Relaxed structures: F-43m AlAs(110) on P21/c Ba3As14(010)

3 cells of AlAs(110) on 1 of Ba3As14(010), with [1-1-2] along [100]; the film is strained by +2.6% and −0.9% in the plane and −0.3% along its normal. The learned potential PET-MAD placed the film on the substrate, for up to three pairs of terminations. DFT then relaxed up to 6 Å on each side of the interface, with the rest of the substrate held and the rest of the film rigid, and the same atoms of each slab alone.

The strained slab of F-43m AlAs(110) alone (27 Al and 27 As atoms), relaxed in r2SCAN+rVV10:
54
Lattice="6.8782 0 0 -0.0321 10.0673 0 0 0 30.24" pbc="T T F"
As 3.71 2.9 6.938
As 5.993 6.255 6.938
As 1.397 9.611 6.937
Al 3.51 0.57 7.613
Al 5.791 3.926 7.614
Al 1.196 7.281 7.613
Al 0.432 0.315 9.044
Al 2.714 3.67 9.044
Al 4.996 7.025 9.044
As 0.418 2.808 9.148
As 2.701 6.162 9.149
As 4.983 9.518 9.148
Al 3.857 0.336 11.144
As 3.836 2.832 11.109
Al 6.139 3.693 11.145
As 6.117 6.189 11.109
Al 1.543 7.049 11.145
As 1.521 9.545 11.108
Al 0.427 0.326 13.12
As 0.414 2.818 13.12
Al 2.709 3.682 13.12
As 2.696 6.174 13.12
Al 4.991 7.037 13.12
As 4.978 9.53 13.12
Al 3.866 0.326 15.118
As 3.853 2.818 15.118
Al 6.148 3.682 15.118
As 6.135 6.174 15.118
Al 1.552 7.037 15.118
As 1.539 9.53 15.118
Al 0.427 0.326 17.115
As 0.414 2.818 17.115
Al 2.709 3.682 17.115
As 2.696 6.174 17.115
Al 4.991 7.037 17.115
As 4.978 9.53 17.115
Al 3.856 0.338 19.092
As 3.833 2.834 19.129
Al 6.138 3.694 19.092
As 6.115 6.19 19.129
Al 1.542 7.049 19.092
As 1.519 9.546 19.129
As 0.421 2.805 21.089
As 2.703 6.161 21.089
As 4.985 9.517 21.089
Al 0.435 0.314 21.195
Al 2.717 3.67 21.195
Al 4.999 7.026 21.195
Al 3.513 0.569 22.625
Al 5.795 3.925 22.625
Al 1.199 7.28 22.625
As 3.715 2.897 23.303
As 5.997 6.253 23.303
As 1.401 9.609 23.303
